Relaxed structures: Ca3BSbO3

In Ca3BSbO3, one B atom in 6 was replaced by Al or Ge. All runs used one cell of 48 atoms, in which the atoms and the lattice relaxed.

Ca3BSbO3 (P63/mmc), relaxed in HSE06:
{"group": "P6_3/mmc", "cell": {"a": 5.136, "c": 12.806}, "sites": [["B", "2d", "1/3", "2/3", 0.75], ["Ca", "2b", 0, 0, 0.25], ["Ca", "4f", "1/3", "2/3", 0.1136], ["O", "6h", 0.025, 0.5125, 0.75], ["Sb", "2a", 0, 0, 0]]}

Ca3BSbO3 (P63/mmc), relaxed in r2SCAN+D3(BJ)-ATM:
{"group": "P6_3/mmc", "cell": {"a": 5.116, "c": 12.71}, "sites": [["B", "2c", "1/3", "2/3", 0.25], ["Ca", "2b", 0, 0, 0.25], ["Ca", "4f", "1/3", "2/3", 0.6129], ["O", "6h", 0.0236, 0.5118, 0.25], ["Sb", "2a", 0, 0, 0]]}

Al substituting for B in Ca3BSbO3 (P63/mmc), 1 in 6, relaxed in HSE06:
{"group": "P-6", "cell": {"a": 9.024, "c": 12.765}, "sites": [["Al", "1a", 0, 0, 0], ["B", "1c", "1/3", "2/3", 0], ["B", "1e", "2/3", "1/3", 0], ["B", "3k", 0.3335, 0, 0.5], ["Ca", "2g", 0, 0, 0.3641], ["Ca", "2h", "1/3", "2/3", 0.3643], ["Ca", "2i", "2/3", "1/3", 0.3662], ["Ca", "3j", 0.0262, 0.6778, 0], ["Ca", "3k", 0.0024, 0.6698, 0.5], ["Ca", "6l", 0.3548, 0.0155, 0.136], ["O", "3j", 0.1811, 0.5149, 0], ["O", "3j", 0.2013, 0.0379, 0], ["O", "3j", 0.5518, 0.1612, 0], ["O", "3k", 0.0005, 0.1812, 0.5], ["O", "3k", 0.1522, 0.4865, 0.5], ["O", "3k", 0.4859, 0.153, 0.5], ["Sb", "6l", 0.0042, 0.6741, 0.2507]]}

Al substituting for B in Ca3BSbO3 (P63/mmc), 1 in 6, relaxed in PBEsol:
{"group": "P-6", "cell": {"a": 8.976, "c": 12.603}, "sites": [["Al", "1a", 0, 0, 0], ["B", "1c", "1/3", "2/3", 0], ["B", "1e", "2/3", "1/3", 0], ["B", "3k", 0, 0.3335, 0.5], ["Ca", "2g", 0, 0, 0.3635], ["Ca", "2h", "1/3", "2/3", 0.3637], ["Ca", "2i", "2/3", "1/3", 0.3656], ["Ca", "3j", 0.0272, 0.6789, 0], ["Ca", "3k", 0.0022, 0.6697, 0.5], ["Ca", "6l", 0.3553, 0.0159, 0.1367], ["O", "3j", 0.1795, 0.5135, 0], ["O", "3j", 0.204, 0.0394, 0], ["O", "3j", 0.5514, 0.1594, 0], ["O", "3k", 0.0003, 0.1796, 0.5], ["O", "3k", 0.1537, 0.4879, 0.5], ["O", "3k", 0.4875, 0.1543, 0.5], ["Sb", "6l", 0.0046, 0.6747, 0.2507]]}

Al substituting for B in Ca3BSbO3 (P63/mmc), 1 in 6, relaxed in r2SCAN:
{"group": "P-6", "cell": {"a": 9.017, "c": 12.74}, "sites": [["Al", "1a", 0, 0, 0], ["B", "1c", "1/3", "2/3", 0], ["B", "1e", "2/3", "1/3", 0], ["B", "3k", 0, 0.3335, 0.5], ["Ca", "2g", 0, 0, 0.3641], ["Ca", "2h", "1/3", "2/3", 0.3642], ["Ca", "2i", "2/3", "1/3", 0.366], ["Ca", "3j", 0.0257, 0.6778, 0], ["Ca", "3k", 0.0021, 0.6695, 0.5], ["Ca", "6l", 0.3545, 0.0148, 0.1362], ["O", "3j", 0.1806, 0.5146, 0], ["O", "3j", 0.2011, 0.0365, 0], ["O", "3j", 0.5504, 0.161, 0], ["O", "3k", 0.1529, 0.4867, 0.5], ["O", "3k", 0.1806, 0.0001, 0.5], ["O", "3k", 0.4867, 0.1531, 0.5], ["Sb", "6l", 0.004, 0.6739, 0.2507]]}

Al substituting for B in Ca3BSbO3 (P63/mmc), 1 in 6, relaxed in r2SCAN+D3(BJ)-ATM:
{"group": "P-6", "cell": {"a": 8.988, "c": 12.668}, "sites": [["Al", "1a", 0, 0, 0], ["B", "1c", "1/3", "2/3", 0], ["B", "1e", "2/3", "1/3", 0], ["B", "3k", 0, 0.3335, 0.5], ["Ca", "2g", 0, 0, 0.3636], ["Ca", "2h", "1/3", "2/3", 0.3636], ["Ca", "2i", "2/3", "1/3", 0.3653], ["Ca", "3j", 0.0255, 0.678, 0], ["Ca", "3k", 0.002, 0.6694, 0.5], ["Ca", "6l", 0.3543, 0.0145, 0.1369], ["O", "3j", 0.1803, 0.5143, 0], ["O", "3j", 0.2012, 0.0361, 0], ["O", "3j", 0.5498, 0.1608, 0], ["O", "3k", 0.1533, 0.4868, 0.5], ["O", "3k", 0.1805, 0.0005, 0.5], ["O", "3k", 0.4872, 0.1532, 0.5], ["Sb", "6l", 0.004, 0.6741, 0.2507]]}

Ge substituting for B in Ca3BSbO3 (P63/mmc), 1 in 6, spin-polarized, relaxed in HSE06:
{"group": "P3", "cell": {"a": 8.988, "c": 12.771}, "sites": [["B", "1a", 0, 0, 0.2539], ["B", "1c", "2/3", "1/3", 0.2536], ["B", "3d", 0, 0.3334, 0.7526], ["Ca", "1a", 0, 0, 0.6153], ["Ca", "1a", 0, 0, 0.8864], ["Ca", "1b", "1/3", "2/3", 0.6154], ["Ca", "1b", "1/3", "2/3", 0.8908], ["Ca", "1c", "2/3", "1/3", 0.6169], ["Ca", "1c", "2/3", "1/3", 0.885], ["Ca", "3d", 0.004, 0.6685, 0.7514], ["Ca", "3d", 0.0192, 0.6908, 0.2556], ["Ca", "3d", 0.3462, 0.0273, 0.1161], ["Ca", "3d", 0.3463, 0.0132, 0.3855], ["Ge", "1b", "1/3", "2/3", 0.1757], ["O", "3d", 0.0002, 0.1525, 0.2536], ["O", "3d", 0.0009, 0.1808, 0.7526], ["O", "3d", 0.1439, 0.5044, 0.242], ["O", "3d", 0.1525, 0.4869, 0.7527], ["O", "3d", 0.4859, 0.1536, 0.7528], ["O", "3d", 0.4941, 0.2169, 0.2534], ["Sb", "3d", 0.0035, 0.6694, 0.5036], ["Sb", "3d", 0.008, 0.6706, 0.0018]]}

Ge substituting for B in Ca3BSbO3 (P63/mmc), 1 in 6, spin-polarized, relaxed in PBEsol:
{"group": "P3", "cell": {"a": 8.934, "c": 12.616}, "sites": [["B", "1a", 0, 0, 0.2541], ["B", "1c", "2/3", "1/3", 0.2538], ["B", "3d", 0.0001, 0.3334, 0.7528], ["Ca", "1a", 0, 0, 0.6146], ["Ca", "1a", 0, 0, 0.887], ["Ca", "1b", "1/3", "2/3", 0.6145], ["Ca", "1b", "1/3", "2/3", 0.8912], ["Ca", "1c", "2/3", "1/3", 0.6162], ["Ca", "1c", "2/3", "1/3", 0.8857], ["Ca", "3d", 0.004, 0.6684, 0.7512], ["Ca", "3d", 0.0239, 0.6927, 0.2562], ["Ca", "3d", 0.3468, 0.0288, 0.1164], ["Ca", "3d", 0.3474, 0.0142, 0.3856], ["Ge", "1b", "1/3", "2/3", 0.1691], ["O", "3d", 0.0002, 0.1789, 0.7529], ["O", "3d", 0.1432, 0.5036, 0.242], ["O", "3d", 0.1541, 0.0003, 0.2537], ["O", "3d", 0.1544, 0.4882, 0.7527], ["O", "3d", 0.4878, 0.1548, 0.7532], ["O", "3d", 0.4917, 0.2183, 0.2535], ["Sb", "3d", 0.0035, 0.6698, 0.504], ["Sb", "3d", 0.0092, 0.6711, 0.0019]]}

Ge substituting for B in Ca3BSbO3 (P63/mmc), 1 in 6, spin-polarized, relaxed in r2SCAN:
{"group": "P3", "cell": {"a": 8.978, "c": 12.745}, "sites": [["B", "1a", 0, 0, 0.2537], ["B", "1c", "2/3", "1/3", 0.2536], ["B", "3d", 0.0001, 0.3334, 0.7526], ["Ca", "1a", 0, 0, 0.6151], ["Ca", "1a", 0, 0, 0.8865], ["Ca", "1b", "1/3", "2/3", 0.6153], ["Ca", "1b", "1/3", "2/3", 0.891], ["Ca", "1c", "2/3", "1/3", 0.6165], ["Ca", "1c", "2/3", "1/3", 0.8852], ["Ca", "3d", 0.0037, 0.6682, 0.7512], ["Ca", "3d", 0.0193, 0.69, 0.2558], ["Ca", "3d", 0.3454, 0.0262, 0.1162], ["Ca", "3d", 0.3456, 0.0122, 0.3857], ["Ge", "1b", "1/3", "2/3", 0.1744], ["O", "3d", 0.0002, 0.1529, 0.2534], ["O", "3d", 0.1447, 0.5039, 0.2427], ["O", "3d", 0.1535, 0.487, 0.7528], ["O", "3d", 0.1799, 0, 0.7526], ["O", "3d", 0.4869, 0.1536, 0.7528], ["O", "3d", 0.494, 0.2149, 0.2534], ["Sb", "3d", 0.0031, 0.6693, 0.5037], ["Sb", "3d", 0.0069, 0.6703, 0.0016]]}

Ge substituting for B in Ca3BSbO3 (P63/mmc), 1 in 6, spin-polarized, relaxed in r2SCAN+D3(BJ)-ATM:
{"group": "P3", "cell": {"a": 8.949, "c": 12.673}, "sites": [["B", "1a", 0, 0, 0.2536], ["B", "1c", "2/3", "1/3", 0.2537], ["B", "3d", 0.0001, 0.3334, 0.7527], ["Ca", "1a", 0, 0, 0.6145], ["Ca", "1a", 0, 0, 0.8872], ["Ca", "1b", "1/3", "2/3", 0.6147], ["Ca", "1b", "1/3", "2/3", 0.8914], ["Ca", "1c", "2/3", "1/3", 0.6159], ["Ca", "1c", "2/3", "1/3", 0.886], ["Ca", "3d", 0.0034, 0.6681, 0.7513], ["Ca", "3d", 0.0188, 0.6892, 0.2558], ["Ca", "3d", 0.3449, 0.0256, 0.1156], ["Ca", "3d", 0.345, 0.0114, 0.3862], ["Ge", "1b", "1/3", "2/3", 0.1734], ["O", "3d", 0.0004, 0.1533, 0.2533], ["O", "3d", 0.145, 0.5037, 0.2427], ["O", "3d", 0.1537, 0.4873, 0.7528], ["O", "3d", 0.1796, 0.0001, 0.7527], ["O", "3d", 0.4872, 0.1539, 0.7529], ["O", "3d", 0.4939, 0.2136, 0.2534], ["Sb", "3d", 0.003, 0.6693, 0.5036], ["Sb", "3d", 0.007, 0.6703, 0.0017]]}
